Relaxed structures: Pnnm RuSb2(010) on F-43m InP(110)

4 cells of RuSb2(010) on 3 of InP(110), with [100] along [001]; the film is strained by −1.2% and −2.5% in the plane and +0.8% along its normal. The learned potential PET-MAD placed the film on the substrate, for up to three pairs of terminations. DFT then relaxed up to 6 Å on each side of the interface, with the rest of the substrate held and the rest of the film rigid, and the same atoms of each slab alone.

The interface (33 In, 33 P, 28 Ru and 56 Sb atoms), relaxed in r2SCAN+rVV10:
150
Lattice="0 5.886 0 -12.4861 0 0 0 0 60.48" pbc="T T F"
P -10.407 4.235 7.775
P -6.245 4.235 7.775
P -2.083 4.235 7.775
In -8.327 5.468 8.436
In -4.165 5.468 8.436
In -0.003 5.468 8.436
In -10.403 2.93 9.995
In -6.24 2.93 9.995
In -2.079 2.93 9.995
P -12.484 1.466 10.095
P -8.322 1.466 10.095
P -4.16 1.466 10.095
P -10.404 4.383 12.129
P -6.242 4.383 12.129
P -2.08 4.383 12.129
In -12.484 5.865 12.189
In -8.322 5.865 12.189
In -4.16 5.865 12.189
P -8.324 1.472 14.235
P -4.162 1.472 14.235
P 0 1.472 14.235
In -10.405 2.943 14.235
In -6.243 2.943 14.235
In -2.081 2.943 14.235
In -8.324 0 16.316
In -4.162 0 16.316
In 0 0 16.316
P -10.405 4.415 16.316
P -6.243 4.415 16.316
P -2.081 4.415 16.316
P -8.324 1.472 18.397
P -4.162 1.472 18.397
P 0 1.472 18.397
In -10.405 2.943 18.397
In -6.243 2.943 18.397
In -2.081 2.943 18.397
In -8.324 0 20.478
In -4.162 0 20.478
In 0 0 20.478
P -10.405 4.415 20.478
P -6.243 4.415 20.478
P -2.081 4.415 20.478
P -8.324 1.472 22.559
P -4.162 1.472 22.559
P 0 1.472 22.559
In -10.405 2.943 22.559
In -6.243 2.943 22.559
In -2.081 2.943 22.559
In -12.457 5.819 24.558
In -4.191 5.818 24.556
In -8.325 5.872 24.617
P -10.377 4.355 24.718
P -6.273 4.356 24.717
P -2.08 4.402 24.666
P -4.151 1.518 26.517
P -0.011 1.517 26.522
P -8.325 1.41 26.733
In -2.082 2.968 26.805
In -10.41 2.91 26.894
In -6.239 2.909 26.891
In -4.08 5.824 28.431
In -0.085 5.823 28.438
In -8.32 5.632 28.678
P -2.084 4.364 28.967
P -10.582 4.357 29.061
P -6.063 4.356 29.056
Sb -9.844 1.762 30.497
Sb -6.835 1.761 30.503
Sb -3.717 1.78 30.554
Sb -0.469 1.781 30.557
Ru -2.094 3.65 31.345
Ru -11.353 3.656 31.43
Ru -5.32 3.655 31.425
Ru -8.34 3.648 31.576
Sb -3.67 5.529 32.391
Sb -0.518 5.529 32.392
Sb -9.887 5.584 32.441
Sb -6.787 5.58 32.441
Sb -11.466 2.641 33.837
Sb -5.208 2.641 33.836
Sb -2.094 2.639 33.814
Sb -8.337 2.629 33.883
Ru -3.649 0.743 34.799
Ru -0.539 0.743 34.8
Ru -9.909 0.755 34.825
Ru -6.765 0.755 34.825
Sb -11.459 4.753 35.775
Sb -8.338 4.753 35.775
Sb -5.216 4.753 35.775
Sb -2.095 4.753 35.775
Sb -9.897 1.81 37.217
Sb -6.775 1.81 37.217
Sb -3.654 1.81 37.217
Sb -0.532 1.81 37.217
Ru -11.457 3.7 38.184
Ru -8.336 3.7 38.184
Ru -5.214 3.7 38.184
Ru -2.092 3.7 38.184
Sb -9.897 5.588 39.151
Sb -6.775 5.588 39.151
Sb -3.654 5.588 39.151
Sb -0.532 5.588 39.151
Sb -11.459 2.644 40.593
Sb -8.338 2.644 40.593
Sb -5.216 2.644 40.593
Sb -2.094 2.644 40.593
Ru -9.898 0.756 41.56
Ru -6.776 0.756 41.56
Ru -3.655 0.756 41.56
Ru -0.533 0.756 41.56
Sb -11.459 4.753 42.527
Sb -8.338 4.753 42.527
Sb -5.216 4.753 42.527
Sb -2.095 4.753 42.527
Sb -9.897 1.81 43.969
Sb -6.775 1.81 43.969
Sb -3.654 1.81 43.969
Sb -0.532 1.81 43.969
Ru -11.457 3.7 44.936
Ru -8.336 3.7 44.936
Ru -5.214 3.7 44.936
Ru -2.092 3.7 44.936
Sb -9.897 5.588 45.904
Sb -6.775 5.588 45.904
Sb -3.654 5.588 45.904
Sb -0.532 5.588 45.904
Sb -11.459 2.644 47.345
Sb -8.338 2.644 47.345
Sb -5.216 2.644 47.345
Sb -2.094 2.644 47.345
Ru -9.9 0.765 48.316
Ru -6.779 0.765 48.316
Ru -3.657 0.765 48.316
Ru -0.536 0.765 48.316
Sb -11.46 4.763 49.251
Sb -8.338 4.763 49.251
Sb -5.217 4.763 49.251
Sb -2.095 4.763 49.251
Sb -9.895 1.827 50.764
Sb -6.773 1.827 50.764
Sb -3.651 1.827 50.764
Sb -0.53 1.827 50.764
Ru -11.457 3.785 51.565
Ru -8.335 3.785 51.565
Ru -5.214 3.785 51.565
Ru -2.092 3.785 51.565
Sb -9.898 5.568 52.744
Sb -6.776 5.568 52.744
Sb -3.655 5.568 52.744
Sb -0.533 5.568 52.744

The strained slab of Pnnm RuSb2(010) alone (28 Ru and 56 Sb atoms), relaxed in r2SCAN+rVV10:
84
Lattice="0 5.886 0 -12.4861 0 0 0 0 35.84" pbc="T T F"
Sb -9.896 1.815 6.737
Sb -6.774 1.815 6.737
Sb -3.652 1.815 6.737
Sb -0.531 1.815 6.736
Ru -11.457 3.618 7.929
Ru -8.335 3.618 7.929
Ru -5.214 3.618 7.929
Ru -2.092 3.618 7.929
Sb -9.896 5.579 8.727
Sb -6.775 5.579 8.727
Sb -3.653 5.579 8.727
Sb -0.532 5.579 8.727
Sb -11.457 2.61 10.215
Sb -8.335 2.61 10.215
Sb -5.214 2.61 10.215
Sb -2.092 2.61 10.215
Ru -9.896 0.737 11.17
Ru -6.774 0.737 11.17
Ru -3.653 0.737 11.17
Ru -0.531 0.737 11.17
Sb -11.457 4.745 12.135
Sb -8.336 4.745 12.135
Sb -5.214 4.745 12.135
Sb -2.093 4.745 12.135
Sb -9.895 1.802 13.577
Sb -6.773 1.802 13.577
Sb -3.652 1.802 13.577
Sb -0.53 1.802 13.577
Ru -11.455 3.691 14.544
Ru -8.334 3.691 14.544
Ru -5.212 3.691 14.544
Ru -2.091 3.691 14.544
Sb -9.895 5.579 15.511
Sb -6.774 5.579 15.511
Sb -3.652 5.579 15.511
Sb -0.531 5.579 15.511
Sb -11.457 2.636 16.953
Sb -8.336 2.636 16.953
Sb -5.214 2.636 16.953
Sb -2.093 2.636 16.953
Ru -9.896 0.748 17.92
Ru -6.775 0.748 17.92
Ru -3.653 0.748 17.92
Ru -0.532 0.748 17.92
Sb -11.457 4.745 18.887
Sb -8.336 4.745 18.887
Sb -5.214 4.745 18.887
Sb -2.093 4.745 18.887
Sb -9.895 1.802 20.329
Sb -6.773 1.802 20.329
Sb -3.652 1.802 20.329
Sb -0.53 1.802 20.329
Ru -11.455 3.691 21.296
Ru -8.334 3.691 21.296
Ru -5.212 3.691 21.296
Ru -2.091 3.691 21.296
Sb -9.895 5.579 22.264
Sb -6.774 5.579 22.264
Sb -3.652 5.579 22.264
Sb -0.531 5.579 22.264
Sb -11.457 2.636 23.705
Sb -8.336 2.636 23.705
Sb -5.214 2.636 23.705
Sb -2.093 2.636 23.705
Ru -9.899 0.757 24.676
Ru -6.777 0.757 24.676
Ru -3.655 0.757 24.676
Ru -0.534 0.757 24.676
Sb -11.458 4.755 25.611
Sb -8.337 4.755 25.611
Sb -5.215 4.755 25.611
Sb -2.094 4.755 25.611
Sb -9.893 1.819 27.124
Sb -6.771 1.819 27.124
Sb -3.65 1.819 27.124
Sb -0.528 1.819 27.124
Ru -11.455 3.777 27.926
Ru -8.333 3.777 27.926
Ru -5.212 3.777 27.926
Ru -2.09 3.777 27.926
Sb -9.896 5.56 29.104
Sb -6.775 5.56 29.104
Sb -3.653 5.56 29.104
Sb -0.532 5.56 29.104
